Relaxed surfaces of CuCa17Mo5ReO36 (P1)

Miller indices refer to the conventional cell with roughly a = 9.3 Å, b = 9.3 Å, c = 10.9 Å, alpha = 90.0°, beta = 90.0°, gamma = 119.8°. A slab's termination, or an adsorbate's site, needn't be the most stable one. Unless it was free, the lattice is the bulk crystal's, which may come from another functional.

A (1-12) slab (51 Ca, 3 Cu, 15 Mo, 108 O and 3 Re atoms), relaxed in r2SCAN with the first 60 atoms held:
180
Lattice="9.3879 0 0 0.0686 19.5533 0 0 0 27.433" pbc="T T F"
O 0.919 6.487 12.047
O 0.973 13.042 12.049
Ca 2.375 17.642 12.024
O 0.916 0.002 12.068
O 5.678 3.353 12.134
Ca 2.312 4.604 12.065
Ca 2.334 11.08 12.086
O 5.689 16.37 12.103
Ca 5.553 5.748 12.238
O 5.815 9.894 12.153
Ca 5.611 12.288 12.22
Ca 5.604 18.781 12.201
O 7.829 5.621 12.589
O 3.365 8.969 12.559
O 7.864 12.216 12.613
O 7.874 18.714 12.628
O 3.057 2.478 12.71
O 3.077 15.522 12.741
Ca 7.918 16.384 12.841
Ca 7.893 3.341 12.933
Ca 8.036 9.874 12.898
O 0.603 17.346 13.54
O 5.27 1.041 13.635
O 0.573 4.318 13.6
O 5.351 7.587 13.641
O 0.598 10.89 13.565
Mo 4.66 2.872 13.702
O 4.072 4.718 13.742
Mo 9.312 6.15 13.653
Re 4.749 9.39 13.674
O 4.147 11.186 13.725
Mo 9.405 12.642 13.679
O 5.287 14.082 13.675
O 4.111 17.75 13.714
Mo 9.414 19.163 13.688
O 8.763 1.436 13.845
O 8.684 7.889 13.797
O 8.8 14.513 13.81
Mo 4.671 15.918 13.765
Ca 1.431 2.399 14.535
Ca 1.432 15.437 14.521
O 6.364 9.799 14.649
O 6.26 3.255 14.733
O 1.533 6.625 14.732
O 6.293 16.334 14.698
O 1.493 0.069 14.755
O 1.551 13.146 14.75
Ca 3.783 6.538 15.13
Ca 3.811 13.016 15.139
Ca 3.835 19.538 15.106
O 3.88 9.003 15.237
Ca 6.985 1.115 15.337
O 3.67 2.39 15.279
O 8.402 5.727 15.319
O 8.423 12.3 15.311
Ca 7.069 14.194 15.334
O 3.696 15.444 15.315
O 8.452 18.776 15.316
Ca 7.055 7.662 15.408
Cu 1.193 8.348 15.369
O 1.022 3.587 7.632
O 5.699 6.58 7.621
O 5.748 13.1 7.598
O 1.094 16.667 7.642
O 1.071 10.09 7.67
O 5.694 19.375 7.702
Ca 6.97 4.768 7.799
Ca 0.918 18.962 7.846
Ca 0.993 5.894 7.872
Ca 7.046 11.324 7.861
Ca 1.052 12.37 7.925
O 3.197 12.225 8.025
O 3.037 18.874 8.113
O 7.781 2.722 8.187
O 3.127 5.813 8.153
O 7.842 9.255 8.202
O 8.062 15.811 8.161
Ca 3.233 16.547 8.404
Ca 3.152 3.579 8.579
Ca 3.216 10.063 8.609
Ca 6.92 17.718 8.62
Mo 4.646 12.901 8.996
O 0.578 1.237 9.096
Mo 9.354 3.029 9.101
O 5.243 4.403 9.057
O 8.753 5.013 9.086
Mo 4.674 6.355 9.086
O 0.649 7.725 9.101
Mo 9.411 9.511 9.13
O 5.302 10.933 9.068
O 0.722 14.283 9.068
O 3.932 14.569 9.139
Re 0.142 16.055 9.148
Mo 4.542 19.344 9.081
O 8.83 11.527 9.178
O 4.049 1.64 9.279
O 4.095 8.137 9.311
O 4.941 17.477 9.351
O 9.013 17.973 9.356
Ca 6.113 2.476 10.029
Ca 6.168 9.062 10.048
O 1.771 16.459 10.134
O 6.274 0.145 10.182
O 1.548 3.503 10.203
O 6.219 6.76 10.245
O 1.611 9.955 10.247
O 6.246 13.329 10.221
Ca 8.476 6.669 10.609
Ca 8.492 13.265 10.64
Ca 8.478 0.261 10.701
O 8.382 2.662 10.747
O 8.429 9.116 10.747
O 8.679 15.722 10.743
O 3.727 5.916 10.806
O 3.751 12.423 10.759
Ca 2.313 1.374 10.9
Ca 2.36 7.796 10.883
Ca 2.466 14.338 10.935
Cu 5.91 15.016 10.899
O 3.731 19.141 10.892
Ca 6.937 4.375 16.55
Ca 6.996 10.96 16.489
Ca 6.972 17.424 16.497
O 0.97 3.203 16.65
O 5.612 6.274 16.598
O 5.631 12.843 16.584
Ca 0.867 5.602 16.714
O 0.92 9.611 16.664
Ca 0.881 12.107 16.714
O 0.959 16.199 16.667
Ca 0.95 18.599 16.721
O 5.877 19.407 16.797
O 3.249 18.41 17.002
O 7.904 2.225 17.128
O 3.14 5.504 17.142
O 3.138 12.024 17.147
O 7.735 8.811 17.235
O 7.748 15.338 17.216
Ca 3.189 9.733 17.328
Ca 3.187 3.19 17.352
Ca 3.217 16.219 17.421
O 0.484 0.847 18.104
O 3.537 1.132 18.068
O 5.276 10.629 18.093
Re 9.341 2.768 18.243
O 5.257 4.05 18.228
O 8.711 4.524 18.232
O 0.571 13.8 18.213
Mo 4.657 5.883 18.32
O 0.536 7.246 18.293
O 4.086 7.845 18.33
O 8.725 11.052 18.306
Mo 4.707 12.42 18.31
Mo 9.336 15.874 18.301
O 5.335 17.275 18.276
O 8.701 17.641 18.258
Mo 4.536 19.024 18.349
Mo 9.312 9.274 18.351
O 4.128 14.377 18.357
Ca 7.672 0.262 18.542
Cu 5.597 2.381 18.927
Ca 6.143 8.702 18.862
Ca 6.177 15.264 18.892
O 1.518 3.027 19.164
O 6.199 6.471 19.237
O 1.526 9.544 19.213
O 6.226 12.992 19.246
O 1.534 16.058 19.21
O 5.666 0.571 19.385
Ca 8.371 12.949 19.449
Ca 8.32 6.343 19.505
Ca 2.331 13.964 19.526
Ca 2.082 0.881 19.65
Ca 2.331 7.476 19.562
O 8.413 2.268 19.687
O 3.486 18.636 19.748
O 3.613 5.68 19.77
O 8.299 8.667 19.798
O 3.657 12.183 19.753
O 8.339 15.235 19.759
